Relaxed structures: Im-3m Na(100) on P4/nmm ZrS(001)

4 cells of Na(100) on 5 of ZrS(001), with [010] along [120]; the film is strained by −4.0% and −4.0% in the plane and +6.8% along its normal. The learned potential PET-MAD placed the film on the substrate, for up to three pairs of terminations. DFT then relaxed up to 6 Å on each side of the interface, with the rest of the substrate held and the rest of the film rigid, and the same atoms of each slab alone.

The interface (Na24S30Zr30), relaxed in r2SCAN+rVV10:
84
Lattice="3.592 7.1841 0 -7.1841 3.592 0 0 0 43.2" pbc="T T F"
S -5.395 3.582 7.428
S -1.803 3.582 7.428
S 1.79 3.582 7.428
S -1.803 7.174 7.428
S 1.79 7.174 7.428
Zr -0.006 1.785 8.151
Zr -3.598 5.377 8.151
Zr -0.006 5.377 8.151
Zr -3.598 8.969 8.151
Zr -0.006 8.969 8.151
Zr -5.389 3.581 10.095
Zr -1.797 3.581 10.095
Zr -5.389 7.173 10.095
Zr -1.797 7.173 10.095
Zr 1.796 7.173 10.095
S 0.001 1.786 10.805
S -3.592 5.378 10.805
S 0 5.378 10.805
S -3.591 8.97 10.805
S 0 8.97 10.805
S -5.388 3.592 13.124
S -1.796 3.592 13.124
S 1.796 3.592 13.124
S -1.796 7.184 13.124
S 1.796 7.184 13.124
Zr -3.592 1.796 13.746
Zr 0 1.796 13.746
Zr -3.592 5.388 13.746
Zr 0 5.388 13.746
Zr -3.592 8.98 13.746
Zr -5.388 3.592 15.813
Zr -1.796 3.592 15.813
Zr 1.796 3.592 15.813
Zr -1.796 7.184 15.813
Zr 1.796 7.184 15.813
S -3.592 1.796 16.436
S 0 1.796 16.436
S -3.592 5.388 16.436
S 0 5.388 16.436
S -3.592 8.98 16.436
S -5.386 3.589 18.679
S -1.794 3.591 18.684
S -5.383 7.18 18.684
S -1.793 7.181 18.667
S 1.8 7.181 18.685
Zr -3.59 1.799 19.214
Zr 0.003 1.795 19.204
Zr -3.588 5.384 19.22
Zr 0.007 5.384 19.21
Zr -3.59 8.972 19.22
Zr -5.412 3.583 21.278
Zr -1.773 3.608 21.287
Zr -5.364 7.163 21.289
Zr -1.758 7.185 21.256
Zr 1.805 7.205 21.287
S 0.009 1.8 21.926
S 0.026 5.395 21.946
S -3.59 1.817 21.964
S -3.57 5.383 21.979
S -3.586 8.961 21.98
Na -3.833 3.65 24.497
Na 1.275 5.48 24.554
Na -2.55 7.34 24.608
Na -0.316 1.847 24.681
Na 0.432 8.155 26.848
Na -1.328 4.607 26.906
Na -3.093 9.973 26.914
Na -4.927 6.351 26.974
Na -0.447 1.878 29.27
Na -3.997 3.66 29.277
Na 1.381 5.49 29.266
Na -2.205 7.276 29.276
Na -1.314 4.576 31.601
Na -4.906 6.372 31.601
Na 0.482 8.168 31.601
Na -3.11 9.964 31.601
Na -0.423 1.871 33.823
Na -4.016 3.667 33.823
Na 1.373 5.463 33.823
Na -2.22 7.259 33.823
Na -1.319 4.568 36.08
Na -4.911 6.364 36.08
Na 0.477 8.16 36.08
Na -3.115 9.956 36.08

The strained slab of Im-3m Na(100) alone (Na24), relaxed in r2SCAN+rVV10:
24
Lattice="3.592 7.1841 0 -7.1841 3.592 0 0 0 25.6" pbc="T T F"
Na -0.387 1.878 7.198
Na -3.979 3.674 7.198
Na 1.409 5.47 7.198
Na -2.183 7.266 7.198
Na -1.287 4.573 9.42
Na -4.879 6.369 9.42
Na 0.509 8.165 9.42
Na -3.083 9.961 9.42
Na -0.391 1.88 11.673
Na -3.983 3.676 11.673
Na 1.405 5.473 11.673
Na -2.187 7.269 11.673
Na -1.289 4.576 13.926
Na -4.881 6.372 13.926
Na 0.507 8.168 13.926
Na -3.085 9.964 13.926
Na -0.399 1.871 16.149
Na -3.991 3.667 16.149
Na 1.398 5.463 16.149
Na -2.195 7.259 16.149
Na -1.294 4.568 18.405
Na -4.886 6.364 18.405
Na 0.502 8.16 18.405
Na -3.09 9.956 18.405
